Relaxed structures: F-43m GaP(110) on Pnnm RuSb2(110)

3 cells of GaP(110) on 2 of RuSb2(110), with [1-1-2] along [001]; the film is strained by −3.8% and −4.8% in the plane and +2.7% along its normal. The learned potential PET-MAD placed the film on the substrate, for up to three pairs of terminations. DFT then relaxed up to 6 Å on each side of the interface, with the rest of the substrate held and the rest of the film rigid, and the same atoms of each slab alone.

The interface (30 Ga, 30 P, 20 Ru and 40 Sb atoms), relaxed in r2SCAN+rVV10:
120
Lattice="6.4025 0 0 0 8.9645 0 0 0 56" pbc="T T F"
Sb 0.001 3.891 7.419
Sb 3.202 3.891 7.419
Sb 1.603 8.887 8.362
Sb 4.805 8.887 8.362
Ru 1.6 2.451 9.048
Ru 4.802 2.451 9.048
Ru 0 6.933 9.135
Ru 3.202 6.933 9.135
Sb 1.604 4.994 9.945
Sb 4.805 4.994 9.945
Sb 0.002 1.89 11.109
Sb 3.203 1.89 11.109
Sb 0 8.002 11.507
Sb 3.202 8.002 11.507
Sb 1.601 4.89 12.775
Sb 4.802 4.89 12.775
Ru 0 2.922 13.56
Ru 3.201 2.922 13.56
Ru 1.601 7.405 13.56
Ru 4.802 7.405 13.56
Sb 1.601 0.955 14.346
Sb 4.802 0.955 14.346
Sb 0 6.853 15.606
Sb 3.201 6.853 15.606
Sb 0 3.994 15.966
Sb 3.201 3.994 15.966
Sb 1.601 0.928 17.227
Sb 4.802 0.928 17.227
Ru 1.601 3.442 18.012
Ru 4.802 3.442 18.012
Ru 0 7.925 18.012
Ru 3.201 7.925 18.012
Sb 1.601 5.957 18.798
Sb 4.802 5.957 18.798
Sb 0 2.891 20.058
Sb 3.201 2.891 20.058
Sb 0 0.032 20.419
Sb 3.201 0.032 20.419
Sb 1.601 5.93 21.679
Sb 4.802 5.93 21.679
Ru 0 3.962 22.464
Ru 3.201 3.962 22.464
Ru 1.601 8.445 22.464
Ru 4.802 8.445 22.464
Sb 1.601 1.994 23.25
Sb 4.802 1.994 23.25
Sb 6.399 7.845 24.509
Sb 3.202 7.869 24.497
Sb 0.003 4.973 24.913
Sb 3.229 5.015 24.88
Sb 1.562 1.882 26.102
Sb 4.804 1.893 26.1
Ru 3.196 8.932 26.814
Ru 1.682 4.398 26.894
Ru 4.771 4.362 26.927
Ru 6.355 8.889 26.852
Sb 1.591 7.03 27.726
Sb 4.781 6.983 27.836
Sb 3.143 3.133 28.733
Sb 0.087 4.665 28.832
P 5.963 1.368 30.247
P 1.925 7.608 30.319
Ga 4.11 6.831 30.444
Ga 1.835 0.99 30.488
P 3.785 4.524 30.765
Ga 5.866 3.518 31.044
Ga 5.142 0.803 32.404
Ga 0.87 6.833 32.377
P 2.913 1.472 32.516
P 5.064 7.474 32.476
Ga 2.838 3.744 32.7
P 0.703 4.533 32.671
Ga 1.872 0.787 34.51
P 6.081 1.491 34.473
Ga 4.028 6.807 34.487
P 1.823 7.466 34.462
Ga 6.097 3.78 34.596
P 3.942 4.518 34.57
Ga 5.068 0.806 36.496
P 2.889 1.512 36.497
Ga 2.934 3.794 36.496
P 0.755 4.5 36.497
Ga 0.8 6.782 36.496
P 5.024 7.488 36.497
Ga 1.867 0.806 38.47
P 6.091 1.512 38.471
Ga 6.135 3.794 38.47
P 3.957 4.5 38.471
Ga 4.001 6.782 38.47
P 1.822 7.488 38.471
Ga 5.068 0.806 40.444
P 2.889 1.512 40.444
Ga 2.934 3.794 40.444
P 0.755 4.5 40.444
Ga 0.8 6.782 40.444
P 5.024 7.488 40.444
Ga 1.867 0.806 42.418
P 6.091 1.512 42.418
Ga 6.135 3.794 42.418
P 3.957 4.5 42.418
Ga 4.001 6.782 42.418
P 1.822 7.488 42.418
Ga 5.052 0.793 44.358
P 2.867 1.496 44.412
Ga 2.917 3.782 44.358
P 0.733 4.484 44.412
Ga 0.783 6.77 44.358
P 5.001 7.472 44.412
P 6.088 1.505 46.322
P 3.954 4.493 46.322
P 1.82 7.481 46.322
Ga 1.873 0.805 46.451
Ga 6.142 3.793 46.451
Ga 4.007 6.781 46.451
Ga 4.751 0.579 47.945
Ga 2.617 3.567 47.945
Ga 0.483 6.556 47.945
P 2.732 1.395 48.585
P 0.597 4.383 48.585
P 4.866 7.372 48.585

The strained slab of F-43m GaP(110) alone (30 Ga and 30 P atoms), relaxed in r2SCAN+rVV10:
60
Lattice="6.4025 0 0 0 8.9645 0 0 0 32" pbc="T T F"
P 5.893 1.401 6.855
P 3.759 4.389 6.855
P 1.624 7.377 6.855
Ga 1.511 0.585 7.502
Ga 5.779 3.573 7.502
Ga 3.645 6.561 7.502
Ga 5.044 0.821 8.993
Ga 2.91 3.809 8.993
Ga 0.776 6.798 8.993
P 2.85 1.515 9.119
P 0.716 4.504 9.12
P 4.984 7.492 9.12
P 6.029 1.504 11.035
P 3.895 4.492 11.035
P 1.761 7.48 11.036
Ga 1.815 0.806 11.09
Ga 6.083 3.794 11.09
Ga 3.949 6.782 11.09
Ga 5.027 0.815 13.038
P 2.848 1.521 13.038
Ga 2.893 3.803 13.038
P 0.714 4.509 13.038
Ga 0.758 6.791 13.038
P 4.982 7.497 13.038
Ga 1.825 0.815 15.012
P 6.049 1.521 15.012
Ga 6.094 3.803 15.012
P 3.915 4.509 15.012
Ga 3.959 6.791 15.012
P 1.781 7.497 15.012
Ga 5.027 0.815 16.986
P 2.848 1.521 16.986
Ga 2.893 3.803 16.986
P 0.714 4.509 16.986
Ga 0.758 6.791 16.986
P 4.982 7.497 16.986
Ga 1.825 0.815 18.96
P 6.049 1.521 18.96
Ga 6.094 3.803 18.96
P 3.915 4.509 18.96
Ga 3.959 6.791 18.96
P 1.781 7.497 18.96
Ga 5.011 0.803 20.9
Ga 2.876 3.791 20.9
Ga 0.742 6.779 20.9
P 2.826 1.505 20.954
P 0.692 4.493 20.954
P 4.96 7.481 20.954
P 6.047 1.514 22.864
P 3.913 4.502 22.864
P 1.778 7.49 22.864
Ga 1.832 0.814 22.993
Ga 6.1 3.802 22.993
Ga 3.966 6.79 22.993
Ga 4.71 0.588 24.487
Ga 2.575 3.576 24.487
Ga 0.441 6.565 24.487
P 2.69 1.404 25.127
P 0.556 4.393 25.127
P 4.824 7.381 25.127
